Relaxed structures from a DFT study of SiH3SiH2 adsorbed on Ru(0001)

They can include metastable forms and reference structures, such as a clean host or a free molecule. Learned potentials proposed many of the starting structures, and made any amorphous part.

A slab (H5Ru64Si2), relaxed in rev-vdW-DF2 with the first 32 atoms held:
71
Lattice="10.8425 0 0 -5.4212 9.3898 0 0 0 22.5" pbc="T T F"
Ru 0 1.565 6
Ru 2.711 1.565 6
Ru 5.421 1.565 6
Ru 8.132 1.565 6
Ru -1.355 3.912 6
Ru 1.355 3.912 6
Ru 4.066 3.912 6
Ru 6.777 3.912 6
Ru -2.711 6.26 6
Ru 0 6.26 6
Ru 2.711 6.26 6
Ru 5.421 6.26 6
Ru -4.066 8.607 6
Ru -1.355 8.607 6
Ru 1.355 8.607 6
Ru 4.066 8.607 6
Ru 1.355 0.783 8.138
Ru 4.066 0.783 8.138
Ru 6.777 0.783 8.138
Ru 9.487 0.783 8.138
Ru 0 3.13 8.138
Ru 2.711 3.13 8.138
Ru 5.421 3.13 8.138
Ru 8.132 3.13 8.138
Ru -1.355 5.477 8.138
Ru 1.355 5.477 8.138
Ru 4.066 5.477 8.138
Ru 6.777 5.477 8.138
Ru -2.711 7.825 8.138
Ru 0 7.825 8.138
Ru 2.711 7.825 8.138
Ru 5.421 7.825 8.138
Ru 8.138 1.57 10.248
Ru -0.003 1.562 10.255
Ru 2.718 1.56 10.273
Ru 5.422 1.56 10.272
Ru -1.347 3.909 10.269
Ru 1.355 3.912 10.25
Ru 4.08 3.915 10.269
Ru 6.782 3.909 10.281
Ru -2.704 6.255 10.279
Ru 0.001 6.255 10.257
Ru 2.721 6.252 10.261
Ru 5.433 6.251 10.278
Ru -4.059 8.591 10.274
Ru -1.351 8.609 10.268
Ru 1.366 8.6 10.264
Ru 4.081 8.604 10.25
Ru 4.105 0.762 12.33
Ru 6.788 0.787 12.323
Ru 5.455 3.122 12.325
Ru 8.129 3.131 12.33
Ru -1.369 5.474 12.333
Ru 4.106 5.493 12.328
Ru 6.785 5.471 12.33
Ru -2.684 7.794 12.325
Ru -0.007 7.835 12.339
Ru 2.737 7.839 12.343
Ru 5.415 7.786 12.325
Ru 1.42 0.719 12.394
Ru 9.42 0.733 12.359
Ru -0.024 3.139 12.446
Ru 2.797 3.104 12.394
Ru 1.367 5.536 12.398
H 1.37 7.024 13.45
H 1.543 0.599 14.082
Si -0.081 1.459 14.135
H 2.963 3.024 14.08
Si 1.398 3.98 14.145
H -0.084 1.407 15.631
H 1.448 4.032 15.64

A slab (H5Ru64Si2), relaxed in rev-vdW-DF2 with the first 32 atoms held:
71
Lattice="10.8425 0 0 -5.4212 9.3898 0 0 0 22.5" pbc="T T F"
Ru 0 1.565 6
Ru 2.711 1.565 6
Ru 5.421 1.565 6
Ru 8.132 1.565 6
Ru -1.355 3.912 6
Ru 1.355 3.912 6
Ru 4.066 3.912 6
Ru 6.777 3.912 6
Ru -2.711 6.26 6
Ru 0 6.26 6
Ru 2.711 6.26 6
Ru 5.421 6.26 6
Ru -4.066 8.607 6
Ru -1.355 8.607 6
Ru 1.355 8.607 6
Ru 4.066 8.607 6
Ru 1.355 0.783 8.138
Ru 4.066 0.783 8.138
Ru 6.777 0.783 8.138
Ru 9.487 0.783 8.138
Ru 0 3.13 8.138
Ru 2.711 3.13 8.138
Ru 5.421 3.13 8.138
Ru 8.132 3.13 8.138
Ru -1.355 5.477 8.138
Ru 1.355 5.477 8.138
Ru 4.066 5.477 8.138
Ru 6.777 5.477 8.138
Ru -2.711 7.825 8.138
Ru 0 7.825 8.138
Ru 2.711 7.825 8.138
Ru 5.421 7.825 8.138
Ru 8.147 1.56 10.244
Ru -1.34 3.918 10.238
Ru 0.009 6.244 10.245
Ru 1.368 8.598 10.245
Ru 0.005 1.556 10.28
Ru 2.708 1.568 10.253
Ru 5.426 1.559 10.271
Ru 1.368 3.907 10.284
Ru 4.059 3.907 10.254
Ru 6.784 3.909 10.258
Ru 5.428 6.248 10.27
Ru -2.703 6.257 10.275
Ru 2.718 6.262 10.279
Ru -4.054 8.603 10.27
Ru -1.356 8.602 10.261
Ru 4.062 8.604 10.276
Ru 1.331 0.784 12.327
Ru 9.504 0.761 12.338
Ru 0.003 3.124 12.32
Ru 2.685 3.139 12.328
Ru 8.167 3.146 12.338
Ru -1.365 5.456 12.319
Ru 1.369 5.453 12.324
Ru 4.046 5.493 12.325
Ru 6.791 5.506 12.334
Ru -2.756 7.792 12.329
Ru 2.75 7.818 12.337
Ru 5.415 7.821 12.327
Ru 3.998 0.77 12.401
Ru 6.809 0.774 12.437
Ru 5.394 3.177 12.4
Ru -0.009 7.75 12.396
H -0.139 7.429 14.043
H 3.831 0.756 14.1
H 5.282 3.239 14.107
Si 6.9 2.449 14.162
Si 0.011 9.312 14.157
H -0.016 9.256 15.648
H 6.893 2.448 15.659
